Relaxed surfaces of AlTa5C6 (C2/m)

Miller indices refer to the conventional cell with roughly a = 5.4 Å, b = 9.4 Å, c = 5.4 Å, beta = 109.5°. A slab's termination, or an adsorbate's site, needn't be the most stable one. Unless it was free, the lattice is the bulk crystal's, which may come from another functional.

A (131) slab (5 Al, 30 C and 25 Ta atoms), relaxed in r2SCAN:
60
Lattice="7.002 0 0 2.8021 8.406 0 0 0 23.8348" pbc="T T F"
C 7.698 2.104 7.439
C 6.296 4.888 7.441
C 2.106 6.298 7.441
C 4.929 7.704 7.427
C 4.9 0.717 7.456
C 3.524 3.48 7.452
Ta 0.003 0.004 7.619
Ta 2.815 1.407 7.588
Al 5.605 2.798 7.575
Ta 1.4 4.198 7.622
Ta 4.219 5.583 7.623
Ta 7.009 7.002 7.608
Ta 4.942 0.749 9.744
C 2.795 1.392 9.693
Ta 7.664 2.119 9.75
C 5.608 2.804 9.69
Ta 3.536 3.492 9.733
C 1.433 4.254 9.687
Ta 6.293 4.828 9.719
C 4.162 5.62 9.697
Al 9.09 6.292 9.718
C 7.033 6.984 9.663
Ta 4.883 7.705 9.727
C 2.787 8.337 9.671
Ta 0.024 0 11.818
C 4.846 0.723 11.922
Al 2.802 1.401 11.917
C 0.758 2.079 11.913
C 3.467 3.434 11.926
Ta 8.384 4.21 11.864
Ta 4.203 5.604 11.917
C 2.113 6.305 11.861
C 4.939 7.774 11.909
Ta 5.58 2.802 12.016
C 6.293 4.904 11.973
Ta 7.025 6.998 11.971
Ta 4.942 0.683 14.085
C 2.81 1.41 14.142
Ta 7.664 2.054 14.091
Ta 3.523 3.504 14.108
Al 6.319 4.917 14.117
C 4.244 5.589 14.138
Ta 9.115 6.381 14.116
C 6.973 6.955 14.148
Ta 4.87 7.716 14.102
C 9.8 8.404 14.144
C 5.619 2.872 14.164
C 8.375 4.225 14.172
Ta 2.789 1.395 16.246
Ta 5.601 2.799 16.216
Ta 8.399 4.207 16.227
Ta 4.188 5.626 16.212
Ta 7.007 7.011 16.213
Al 7.001 0.004 16.26
C 4.908 0.699 16.395
C 0.704 2.085 16.379
C 3.478 3.505 16.407
C 6.3 4.91 16.394
C 2.11 6.321 16.393
C 4.883 7.728 16.383

A (10-1) slab (5 Al, 30 C and 25 Ta atoms), relaxed in r2SCAN:
60
Lattice="6.2621 0 0 0 9.3952 0 0 0 23.8753" pbc="T T F"
C 3.129 0 7.407
C 0.01 0 7.495
C 0.002 3.146 7.468
C 3.144 3.143 7.497
C 0.002 6.249 7.468
C 3.144 6.252 7.497
Ta 1.579 1.565 7.641
Ta 4.708 1.551 7.647
Ta 1.551 4.698 7.611
Al 4.697 4.698 7.597
Ta 1.579 7.831 7.641
Ta 4.708 7.844 7.647
Al 0.023 0 9.73
Ta 3.169 0 9.728
C 1.553 1.54 9.701
C 4.737 1.532 9.718
C 1.562 4.698 9.728
C 4.702 4.698 9.673
C 1.553 7.855 9.701
C 4.737 7.863 9.718
Ta 3.163 3.19 9.778
Ta 6.227 3.161 9.767
Ta 3.163 6.205 9.778
Ta 6.227 6.234 9.767
C 0.01 0 11.863
Ta 1.566 1.536 11.938
Ta 4.697 1.523 11.938
C 0.047 3.169 11.946
C 3.085 3.169 11.929
Al 1.566 4.698 11.938
Ta 4.697 4.698 11.938
C 0.047 6.226 11.946
C 3.085 6.226 11.929
Ta 1.566 7.859 11.938
Ta 4.697 7.872 11.938
C 3.122 0 12.012
Al 3.109 0 14.146
Ta 6.225 0 14.147
Ta 3.167 3.161 14.108
Ta 6.231 3.19 14.097
C 1.57 4.698 14.147
Ta 3.167 6.234 14.108
Ta 6.231 6.205 14.097
C 1.579 1.54 14.175
C 4.657 1.532 14.157
C 4.692 4.698 14.202
C 1.579 7.855 14.175
C 4.657 7.863 14.157
Ta 1.552 1.565 16.235
Ta 4.686 1.551 16.228
Ta 1.552 7.831 16.235
Ta 4.686 7.844 16.228
Ta 1.581 4.698 16.265
Al 4.697 4.698 16.279
C 3.122 0 16.38
C 3.13 3.146 16.407
C 6.25 3.143 16.379
C 3.13 6.249 16.407
C 6.25 6.252 16.379
C 0.003 0 16.468
